Relaxed surfaces of Pt5Ge2 (C2/c)

Miller indices refer to the conventional cell with roughly a = 10.9 Å, b = 5.7 Å, c = 7.5 Å, beta = 95.8°. A slab's termination, or an adsorbate's site, needn't be the most stable one. Unless it was free, the lattice is the bulk crystal's, which may come from another functional.

A (010) slab (16 Ge and 40 Pt atoms), relaxed in r2SCAN:
56
Lattice="7.4838 0 0 1.1985 10.8006 0 0 0 24.409" pbc="T T F"
Ge 6.032 3.42 7.207
Ge 6.393 7.38 7.207
Pt 1.871 0 7.522
Pt 4.416 1.214 7.837
Pt 8.009 9.586 7.837
Pt 7.164 1.448 7.954
Pt 5.26 9.352 7.954
Pt 0.963 4.005 8.134
Pt 3.824 4.012 8.054
Pt 1.116 6.789 8.054
Pt 3.977 6.796 8.134
Ge 2.233 2.029 8.758
Pt 6.212 5.4 8.753
Ge 2.707 8.771 8.758
Ge 5.674 1.763 9.926
Pt 2.47 5.4 9.943
Ge 6.75 9.037 9.926
Pt 0.525 1.292 10.73
Pt 4.786 3.937 10.686
Pt 7.638 6.863 10.686
Pt 4.416 9.509 10.73
Pt 7.606 4.093 10.81
Pt 4.818 6.707 10.81
Pt 3.284 1.484 10.966
Pt 1.656 9.317 10.966
Pt 5.613 0 11.631
Ge 2.404 3.641 11.685
Ge 2.536 7.16 11.685
Ge 6.146 3.641 12.724
Ge 6.278 7.16 12.724
Pt 1.871 0 12.778
Pt 7.026 1.484 13.443
Pt 5.398 9.317 13.443
Pt 3.865 4.093 13.599
Pt 1.076 6.707 13.599
Pt 4.266 1.292 13.679
Pt 1.044 3.937 13.723
Pt 3.896 6.863 13.723
Pt 8.158 9.509 13.679
Ge 1.932 1.763 14.483
Pt 6.212 5.4 14.466
Ge 3.008 9.037 14.483
Ge 5.975 2.029 15.651
Pt 2.47 5.4 15.656
Ge 6.449 8.771 15.651
Pt 4.705 4.005 16.275
Pt 7.719 6.796 16.275
Pt 7.566 4.012 16.355
Pt 4.858 6.789 16.355
Pt 3.423 1.448 16.455
Pt 1.518 9.352 16.455
Pt 0.674 1.214 16.572
Pt 4.267 9.586 16.572
Pt 5.613 0 16.887
Ge 2.29 3.42 17.202
Ge 2.651 7.38 17.202
